Relaxed structures from a DFT study of Ir substituting for Al at the asymmetric 52.2° grain boundary (3 -4 0)/(2 -11 10) (Σ75) in CsCl-type IrAl

They can include metastable forms and reference structures, such as a clean host or a free molecule. Learned potentials proposed many of the starting structures, and made any amorphous part.

A form of the boundary (Al147Ir179), relaxed in r2SCAN:
326
Lattice="8.9808 0 -0.006 -2.9936 14.968 0.0134 -2.2852 -6.4853 33.4305" pbc="T T T"
Ir 4.49 0 0
Ir 7.462 0.03 -0.001
Al -0.006 12.864 0.32
Al 2.985 12.865 0.314
Al 5.98 12.859 0.322
Ir -1.506 10.761 0.612
Ir 1.485 10.768 0.597
Ir 4.483 10.759 0.606
Al -0.014 8.671 0.89
Al 2.987 8.671 0.89
Al 5.989 8.67 0.896
Ir 1.496 6.59 1.196
Ir 4.495 6.583 1.202
Ir 7.486 6.589 1.201
Al 0.01 4.503 1.501
Al 2.999 4.497 1.505
Al 6 4.501 1.508
Ir 7.5 2.414 1.75
Ir 1.503 2.405 1.755
Ir 4.502 2.4 1.77
Al 0.013 0.29 2.072
Al 2.978 0.294 2.103
Al 6.01 0.296 2.088
Ir -1.505 13.15 2.398
Ir 1.489 13.168 2.389
Ir 4.487 13.157 2.377
Al -0.021 11.064 2.721
Al 2.966 11.07 2.699
Al 5.986 11.063 2.735
Ir -1.507 8.953 2.99
Ir 1.471 8.961 2.959
Ir 4.483 8.958 2.965
Al 2.997 6.863 3.328
Al -0.002 6.875 3.365
Al 5.981 6.878 3.37
Ir 1.503 4.787 3.571
Ir 4.502 4.79 3.58
Ir 7.504 4.812 3.569
Al 0.026 2.676 3.888
Al 2.997 2.697 3.875
Al 6.035 2.708 3.871
Ir 1.492 0.582 4.121
Ir 4.509 0.6 4.104
Ir 7.522 0.601 4.085
Al 3.011 13.463 4.54
Al -0.026 13.444 4.552
Al -3.027 13.486 4.558
Ir 4.447 11.353 4.733
Ir -1.515 11.336 4.811
Ir 1.455 11.354 4.764
Al 2.952 9.233 4.994
Al 5.964 9.25 5.117
Al -0.058 9.266 5.137
Ir -1.505 7.185 5.44
Ir 1.499 7.154 5.37
Ir 4.478 7.166 5.407
Al 6.021 5.102 5.749
Al 0.071 5.114 5.846
Al 3.003 5.084 5.75
Ir 1.515 2.991 5.908
Ir 4.544 2.998 5.886
Ir 7.571 3.071 5.9
Al 2.979 0.876 6.114
Al 6.131 0.911 6.079
Ir 4.497 -1.1 6.513
Ir 7.485 -1.197 6.572
Ir -1.54 13.685 6.555
Al 5.849 11.633 6.838
Ir 1.541 9.442 7.028
Ir 4.329 9.552 7.016
Al 2.818 11.775 6.996
Ir -1.591 9.529 7.212
Ir 0.13 11.76 7.213
Al 0.185 7.476 7.695
Ir 4.504 5.305 7.792
Ir -1.488 5.51 7.825
Al 5.807 7.462 7.78
Ir 1.323 0.979 7.895
Ir 7.649 1.16 7.936
Ir 1.688 5.45 7.867
Ir 4.612 1.13 7.982
Al 2.929 3.087 8.027
Al 6.188 3.286 7.97
Ir 0.126 3.322 8.297
Ir 3.18 7.685 8.614
Ir 4.342 12.129 8.895
Al 2.372 -1.039 9.013
Ir -1.927 11.881 8.968
Al -0.033 10.197 9.093
Al 5.299 9.798 9.179
Ir 2.504 10.294 9.278
Ir 1.644 13.01 9.336
Ir -0.255 -0.688 9.488
Al 6.177 0.047 9.615
Ir -1.272 7.679 9.7
Ir 4.682 3.269 9.846
Ir 3.147 1.113 10.071
Al 0.67 1.679 10.126
Ir 7.274 2.575 10.207
Al -0.32 4.82 10.191
Ir 2.081 3.815 10.318
Al 3.691 5.795 10.257
Ir 6.257 5.324 10.491
Ir 1.265 6.639 10.665
Ir 5.292 7.875 10.897
Al 2.894 8.565 10.949
Ir -2.033 9.995 10.894
Ir 0.446 9.248 11.233
Ir 4.329 10.72 11.367
Al 1.863 11.417 11.353
Ir -0.536 12.152 11.441
Al -3.06 12.693 11.387
Ir 6.391 -1.481 11.609
Al 3.902 -0.734 11.575
Al -1.154 0.622 11.808
Ir 1.337 -0.076 11.876
Ir 5.296 1.411 11.97
Al 2.764 2.133 12.211
Ir 0.26 2.81 12.325
Al 6.735 3.57 12.346
Ir 4.256 4.205 12.449
Al 1.766 4.924 12.508
Ir -0.69 5.597 12.684
Al 5.823 6.273 12.75
Ir 3.327 6.937 12.879
Al 0.845 7.598 12.983
Ir -1.639 8.342 13.058
Al 4.867 9.024 13.124
Ir 2.365 9.733 13.319
Al -0.144 10.457 13.32
Ir -2.626 11.124 13.438
Al 3.857 11.836 13.55
Ir 4.365 -2.411 13.642
Al 1.853 -1.757 13.675
Ir -0.658 -1.048 13.804
Al 5.838 -0.314 13.822
Ir 3.333 0.355 14.016
Al 0.821 1.055 14.076
Ir -1.676 1.764 14.213
Al 4.817 2.456 14.26
Ir 2.312 3.178 14.456
Al -0.194 3.894 14.525
Ir 6.301 4.568 14.657
Al 3.82 5.253 14.727
Ir 1.335 5.958 14.872
Al -1.168 6.673 14.938
Ir 5.321 7.346 15.069
Al 2.846 8.045 15.142
Ir 0.354 8.747 15.267
Al -2.137 9.428 15.3
Ir 4.35 10.135 15.461
Al 1.852 10.847 15.529
Ir -0.641 11.538 15.623
Al -0.151 -2.738 15.691
Ir 6.325 -2.027 15.822
Al 3.839 -1.332 15.9
Ir 1.336 -0.64 15.992
Al -1.16 0.057 16.067
Ir 5.331 0.757 16.19
Al 2.841 1.451 16.281
Ir 0.34 2.157 16.395
Al -2.151 2.846 16.488
Ir 4.338 3.549 16.609
Al 1.84 4.254 16.717
Ir -0.658 4.96 16.824
Al 5.831 5.663 16.945
Ir 3.34 6.351 17.039
Al 0.839 7.057 17.153
Ir -1.651 7.752 17.244
Al 4.84 8.451 17.367
Ir 2.343 9.148 17.442
Al -0.159 9.84 17.534
Ir -2.645 10.536 17.611
Al 3.831 11.246 17.742
Ir 4.321 -3.03 17.811
Al 1.828 -2.338 17.905
Ir -0.67 -1.627 17.973
Al 5.817 -0.92 18.134
Ir 3.326 -0.239 18.166
Al 0.834 0.463 18.292
Ir -1.641 1.162 18.365
Al 4.848 1.836 18.496
Ir 2.345 2.551 18.562
Al -0.141 3.255 18.706
Ir -2.621 3.941 18.777
Al 3.874 4.614 18.909
Ir 1.368 5.33 18.978
Al -1.137 6.052 19.174
Ir 5.355 6.744 19.221
Al 2.858 7.454 19.358
Ir 0.347 8.153 19.417
Al -2.158 8.823 19.612
Ir 4.338 9.556 19.63
Al 1.827 10.265 19.759
Ir -0.685 10.92 19.792
Al -0.178 -3.328 19.884
Ir 6.305 -2.616 19.996
Al 3.824 -1.948 20.114
Ir 1.315 -1.225 20.115
Al -1.187 -0.516 20.31
Ir 5.318 0.167 20.376
Al 2.835 0.911 20.45
Ir 0.352 1.571 20.555
Al -2.143 2.235 20.684
Ir 4.37 2.911 20.75
Al 1.913 3.585 20.926
Ir -0.577 4.304 20.985
Al -3.055 4.938 21.088
Ir 3.42 5.699 21.109
Al 0.915 6.375 21.223
Ir -1.616 7.098 21.464
Al 4.834 7.886 21.626
Ir 2.343 8.584 21.557
Ir -2.712 9.99 21.825
Al -0.223 9.242 21.859
Al 6.74 -4.185 22.047
Ir 4.216 -3.644 21.993
Al 1.817 -2.909 22.081
Ir -0.65 -2.212 22.067
Ir 3.234 -0.739 22.201
Ir 5.713 -1.487 22.539
Al 0.786 -0.057 22.485
Ir -1.612 0.633 22.537
Ir 2.414 1.869 22.769
Ir -2.578 3.184 22.943
Ir 1.599 4.693 23.116
Al -0.011 2.714 23.177
Al 4 3.688 23.243
Ir -3.594 5.934 23.227
Al 3.01 6.829 23.308
Ir 0.532 7.395 23.363
Ir -1.002 5.24 23.588
Ir 4.952 0.829 23.734
Al -2.497 8.462 23.819
Ir 3.935 9.196 23.946
Ir 2.036 -4.501 24.098
Ir 1.175 -1.786 24.156
Al 3.713 -1.689 24.341
Al -1.619 -1.29 24.255
Al 1.307 9.548 24.421
Ir -0.662 -3.621 24.539
Ir 5.607 -3.373 24.466
Ir 0.499 0.823 24.82
Ir 3.554 5.186 25.136
Al 0.751 5.421 25.407
Al -2.508 5.222 25.464
Ir -3.969 7.349 25.498
Ir -0.932 7.379 25.452
Ir 2.357 7.529 25.539
Ir 5.168 2.998 25.609
Ir 1.992 3.058 25.567
Ir -0.824 3.203 25.642
Al -2.127 1.046 25.654
Al 3.495 1.032 25.739
Ir 3.55 -3.252 26.221
Ir 5.271 -1.021 26.222
Al 0.862 -3.267 26.438
Ir -0.649 -1.044 26.418
Ir 2.139 -0.934 26.406
Al -2.169 -3.125 26.596
Ir 5.22 -5.177 26.879
Ir -0.817 9.608 26.921
Ir -3.805 9.706 26.862
Al 0.7 7.632 27.32
Al -2.451 7.597 27.355
Ir -3.891 5.437 27.534
Ir -0.864 5.51 27.548
Ir 2.165 5.518 27.526
Al 3.609 3.394 27.588
Al -2.341 3.407 27.685
Al 0.677 3.425 27.683
Ir -0.798 1.343 28.027
Ir 5.185 1.324 27.994
Ir 2.181 1.354 28.064
Al 3.738 -0.757 28.297
Al -2.284 -0.741 28.317
Al 0.728 -0.724 28.44
Ir 5.195 -2.828 28.623
Ir -0.767 -2.845 28.701
Ir 2.224 -2.846 28.67
Al 0.669 -4.954 28.894
Al 6.707 -4.978 28.876
Al 3.705 -4.935 28.882
Ir -3.843 7.907 29.349
Ir -0.83 7.908 29.33
Ir 2.188 7.926 29.313
Al 3.653 5.832 29.546
Al -2.355 5.8 29.563
Al 0.682 5.811 29.559
Ir -3.824 3.697 29.864
Ir -0.822 3.719 29.854
Ir 2.177 3.721 29.863
Al -2.302 1.63 30.064
Al 0.683 1.645 30.106
Al 3.682 1.633 30.068
Ir 5.187 -0.444 30.444
Ir 2.208 -0.452 30.475
Ir -0.803 -0.449 30.469
Al -2.307 -2.555 30.699
Al 0.714 -2.562 30.735
Al 3.701 -2.556 30.713
Ir 2.191 -4.66 31.045
Ir 5.185 -4.642 31.036
Ir -0.807 -4.648 31.057
Al -2.33 8.213 31.346
Al 0.702 8.215 31.331
Al 3.667 8.218 31.362
Ir -3.82 6.094 31.684
Ir -0.822 6.109 31.664
Ir 2.177 6.103 31.679
Al -2.32 4.007 31.926
Al 0.68 4.012 31.929
Al 3.67 4.006 31.932
Ir -3.806 1.919 32.233
Ir -0.815 1.925 32.232
Ir 2.184 1.919 32.238
Al -2.309 -0.161 32.538
Al 0.693 -0.163 32.543
Al 3.694 -0.163 32.544
Ir -0.803 -2.251 32.828
Ir 2.195 -2.259 32.837
Ir 5.185 -2.252 32.822
Al -2.301 -4.35 33.112
Al 0.695 -4.357 33.12
Al 3.685 -4.355 33.114
Ir -3.782 8.479 33.435

A form of the boundary (Al145Ir177), relaxed in r2SCAN:
322
Lattice="8.9808 0 -0.0006 -2.9936 14.968 -0.0014 -2.1519 -6.6847 32.9415" pbc="T T T"
Ir 4.49 0 0
Ir 7.479 0.001 -0.002
Ir -1.494 14.964 0.001
Al -0.003 12.885 0.316
Al 2.977 12.887 0.311
Al 5.987 12.884 0.319
Ir -1.504 10.779 0.602
Ir 1.482 10.782 0.592
Ir 4.485 10.782 0.599
Al -0.015 8.676 0.881
Al 2.988 8.675 0.883
Al 5.99 8.677 0.885
Ir 1.496 6.584 1.185
Ir 4.498 6.581 1.19
Ir 7.486 6.584 1.198
Al 0.007 4.487 1.492
Al 3.005 4.486 1.495
Al 5.999 4.485 1.498
Ir 1.507 2.383 1.763
Ir 4.501 2.387 1.778
Ir 7.492 2.389 1.77
Al 0.013 0.297 2.127
Al 5.979 0.301 2.146
Al 2.996 0.295 2.153
Ir -1.496 13.168 2.407
Ir 1.484 13.179 2.396
Ir 4.481 13.179 2.38
Al -0.021 11.079 2.715
Al 2.971 11.079 2.669
Al 5.989 11.074 2.714
Ir 1.469 8.965 2.932
Ir 4.492 8.959 2.942
Ir -1.506 8.961 2.971
Al 0 6.87 3.336
Al 3.002 6.856 3.302
Al 5.99 6.872 3.348
Ir 1.506 4.785 3.529
Ir 4.517 4.781 3.551
Ir 7.496 4.787 3.561
Al 0.019 2.677 3.851
Al 3.009 2.669 3.865
Al 6.032 2.679 3.89
Ir 1.5 0.598 4.228
Ir 4.499 0.609 4.228
Ir 7.509 0.61 4.195
Al -3.041 13.472 4.487
Al 3.008 13.491 4.53
Al 0 13.498 4.632
Ir 1.483 11.37 4.719
Ir 4.444 11.36 4.709
Ir -1.52 11.351 4.795
Al 2.948 9.226 4.93
Al 5.997 9.243 5.094
Al -0.077 9.267 5.099
Ir 1.498 7.149 5.328
Ir 4.495 7.142 5.364
Ir -1.497 7.163 5.411
Al 0.045 5.103 5.72
Al 3.016 5.111 5.694
Al 6.015 5.07 5.719
Ir 1.513 3.046 5.834
Ir 4.524 2.968 5.864
Ir 7.591 2.976 5.939
Al 6.049 0.941 6.419
Ir 1.309 -1.328 6.54
Ir 7.504 -1.155 6.584
Ir 4.613 -1.129 6.581
Al 0.1 0.917 6.642
Ir 2.852 0.895 6.741
Al 5.804 11.551 6.819
Ir 1.535 9.429 6.945
Ir 4.321 9.453 6.935
Al 2.901 11.698 6.974
Ir 0.161 11.751 7.078
Ir -1.559 9.502 7.217
Ir 1.588 5.297 7.748
Ir -1.411 5.385 7.739
Al 0.279 7.438 7.716
Al 5.891 7.387 7.733
Ir 4.498 5.256 7.765
Al 3.022 3.116 7.883
Al 6.172 3.292 7.924
Ir 0.25 2.884 8.304
Ir 3.11 7.57 8.421
Al 2.689 -0.929 8.625
Ir 4.706 0.845 8.682
Ir -1.843 12.026 8.819
Ir 4.436 12.243 8.931
Ir 0.121 -0.407 9.05
Al 5.369 9.832 9.019
Al 0.093 10.398 9.04
Al 6.672 -0.379 9.089
Ir 2.64 10.217 9.135
Ir 1.732 12.85 9.223
Ir 2.029 1.339 9.424
Ir -1.242 7.54 9.635
Ir 7.229 2.147 9.849
Ir 4.611 3.145 9.78
Al -0.328 4.659 9.982
Ir 2.09 3.902 10.113
Ir 6.238 5.206 10.234
Al 3.702 5.811 10.181
Ir 1.248 6.563 10.457
Ir 5.331 7.81 10.714
Ir -1.959 9.934 10.687
Al 2.932 8.461 10.78
Ir 0.504 9.161 11.032
Al -3.004 12.684 11.051
Al 3.976 -0.77 11.25
Ir 4.417 10.615 11.208
Al 1.943 11.287 11.227
Ir -0.445 12.062 11.241
Ir 6.435 -1.627 11.431
Ir 1.445 -0.177 11.537
Al -1.019 0.448 11.507
Ir 5.413 1.223 11.697
Al 2.933 1.969 11.726
Ir 0.348 2.649 11.897
Al 6.837 3.399 11.981
Ir 4.345 4.123 12.254
Al 1.822 4.823 12.329
Ir -0.652 5.473 12.42
Al 5.886 6.166 12.532
Ir 3.387 6.833 12.688
Al 0.902 7.488 12.778
Ir -1.569 8.23 12.825
Al 4.937 8.917 12.95
Ir 2.434 9.607 13.128
Al -0.075 10.355 13.116
Ir -2.544 11.025 13.202
Ir 4.425 -2.525 13.448
Al 1.933 -1.839 13.42
Al 3.93 11.735 13.351
Ir -0.556 -1.155 13.541
Al 5.913 -0.436 13.592
Ir 3.411 0.259 13.719
Al 0.914 0.962 13.741
Ir -1.589 1.646 13.921
Al 4.901 2.335 13.984
Ir 2.395 3.05 14.147
Al -0.109 3.732 14.177
Ir 6.381 4.438 14.399
Al 3.892 5.137 14.528
Ir 1.394 5.833 14.644
Al -1.107 6.543 14.701
Ir 5.391 7.227 14.856
Al 2.909 7.92 14.951
Ir 0.415 8.619 15.049
Al -2.068 9.319 15.064
Ir 4.418 10.019 15.245
Al 1.92 10.731 15.309
Al -0.069 -2.848 15.438
Ir -0.573 11.423 15.391
Ir 6.41 -2.133 15.583
Al 3.915 -1.427 15.644
Ir 1.422 -0.739 15.715
Al -1.072 -0.046 15.788
Ir 5.417 0.656 15.923
Al 2.926 1.348 15.992
Ir 0.426 2.051 16.104
Al -2.071 2.745 16.223
Ir 4.412 3.44 16.372
Al 1.916 4.14 16.47
Ir -0.579 4.84 16.568
Al 5.904 5.535 16.717
Ir 3.407 6.229 16.837
Al 0.907 6.932 16.949
Ir -1.584 7.624 17.018
Al 4.905 8.326 17.153
Ir 2.41 9.019 17.225
Al -0.082 9.706 17.297
Ir -2.577 10.413 17.358
Ir 4.406 -3.143 17.549
Al 3.902 11.128 17.502
Al 1.913 -2.451 17.631
Ir -0.585 -1.739 17.696
Al 5.901 -1.039 17.877
Ir 3.418 -0.34 17.892
Al 0.924 0.359 17.99
Ir -1.558 1.053 18.085
Al 4.94 1.737 18.239
Ir 2.439 2.446 18.296
Al -0.059 3.143 18.413
Ir -2.548 3.842 18.542
Al 3.942 4.547 18.763
Ir 1.437 5.23 18.794
Al -1.068 5.945 18.957
Ir 5.422 6.634 19.02
Al 2.919 7.318 19.2
Ir 0.422 8.021 19.222
Al -2.08 8.716 19.348
Ir 4.389 9.435 19.4
Al 1.9 10.118 19.521
Ir -0.592 10.805 19.493
Al -0.097 -3.455 19.59
Ir 6.377 -2.745 19.739
Al 3.908 -2.075 19.825
Ir 1.399 -1.327 19.813
Al -1.104 -0.637 19.991
Ir 5.402 0.05 20.116
Al 2.931 0.792 20.163
Ir 0.446 1.446 20.253
Al -2.053 2.114 20.409
Ir 4.485 2.806 20.521
Al 2.011 3.456 20.612
Ir -0.512 4.157 20.686
Al -3.004 4.88 20.96
Ir 3.485 5.631 21.044
Al 0.9 6.311 21.215
Ir -1.58 7.057 21.244
Al 4.852 7.831 21.433
Ir 2.388 8.457 21.404
Ir -2.603 9.907 21.509
Ir 4.278 -3.782 21.7
Al 1.89 -3.007 21.714
Ir -0.584 -2.335 21.732
Al -0.143 9.05 21.691
Al 6.837 -4.405 21.89
Ir 3.328 -0.881 21.908
Al 0.901 -0.181 22.161
Ir -1.498 0.47 22.227
Ir 5.792 -1.655 22.254
Ir 2.584 1.717 22.484
Ir -2.405 3.074 22.706
Al 0.131 2.469 22.76
Ir 1.742 4.378 22.827
Al 4.161 3.621 22.958
Ir -3.396 6.133 23.091
Ir -0.778 5.135 23.16
Ir 5.075 0.74 23.305
Ir 1.804 6.941 23.517
Ir 2.101 -4.57 23.718
Ir 1.193 -1.937 23.805
Al 3.74 -2.118 23.9
Al -1.536 -1.552 23.922
Al -2.839 8.659 23.852
Ir 3.712 8.687 23.891
Ir -0.603 -3.963 24.01
Ir 5.676 -3.747 24.122
Ir -0.873 7.435 24.258
Al 1.143 9.209 24.315
Ir 0.723 0.71 24.52
Ir 3.583 5.396 24.637
Al -2.339 4.988 25.017
Al 0.811 5.164 25.057
Al 3.554 0.842 25.225
Al -2.058 0.893 25.208
Ir 5.244 2.894 25.201
Ir -0.665 3.024 25.176
Ir 2.244 2.983 25.193
Ir 5.392 -1.223 25.724
Ir 3.672 -3.471 25.862
Al 0.932 -3.418 25.967
Ir -0.488 -1.173 26.005
Ir 2.298 -1.149 25.996
Al -1.971 -3.271 26.122
Ir 0.981 7.385 26.199
Al 3.733 7.363 26.299
Ir -3.671 9.435 26.357
Ir -0.78 9.408 26.36
Ir 2.524 9.608 26.401
Al -2.216 7.339 26.521
Ir -3.758 5.304 27.002
Ir 2.32 5.233 27.107
Ir -0.691 5.311 27.076
Al -2.182 3.209 27.222
Al 0.817 3.169 27.247
Al 3.788 3.177 27.221
Ir 5.329 1.117 27.53
Ir -0.662 1.138 27.576
Ir 2.335 1.13 27.613
Al -2.164 -0.963 27.846
Al 3.91 -0.988 27.842
Al 0.885 -0.946 28.011
Ir 5.352 -3.071 28.145
Ir -0.611 -3.08 28.232
Ir 2.35 -3.09 28.221
Al 3.833 -5.218 28.309
Al 0.825 -5.211 28.41
Al 6.874 -5.193 28.454
Ir -3.676 7.67 28.745
Ir -0.666 7.671 28.712
Ir 2.333 7.682 28.713
Al -2.2 5.601 29.051
Al 0.824 5.611 29.076
Al 3.814 5.603 29.09
Ir -3.663 3.493 29.38
Ir -0.684 3.499 29.39
Ir 2.327 3.495 29.411
Al -2.157 1.408 29.593
Al 0.831 1.424 29.639
Al 3.833 1.41 29.604
Ir -0.659 -0.679 29.998
Ir 2.364 -0.685 30.009
Ir 5.339 -0.681 29.97
Al -2.156 -2.794 30.226
Al 3.854 -2.8 30.226
Al 0.862 -2.799 30.271
Ir 2.349 -4.899 30.544
Ir 5.329 -4.888 30.534
Ir -0.648 -4.899 30.561
Al -2.146 7.978 30.795
Al 0.837 7.985 30.787
Al 3.82 7.982 30.814
Ir -3.659 5.891 31.171
Ir -0.668 5.893 31.162
Ir 2.326 5.897 31.178
Al -2.166 3.794 31.442
Al 0.828 3.794 31.446
Al 3.826 3.793 31.449
Ir -3.653 1.695 31.742
Ir -0.665 1.698 31.751
Ir 2.337 1.696 31.755
Al -2.157 -0.397 32.056
Al 0.845 -0.395 32.058
Al 3.848 -0.396 32.06
Ir -0.652 -2.503 32.342
Ir 2.351 -2.502 32.349
Ir 5.337 -2.5 32.339
Al -2.154 -4.605 32.622
Al 0.856 -4.607 32.63
Al 3.836 -4.605 32.624
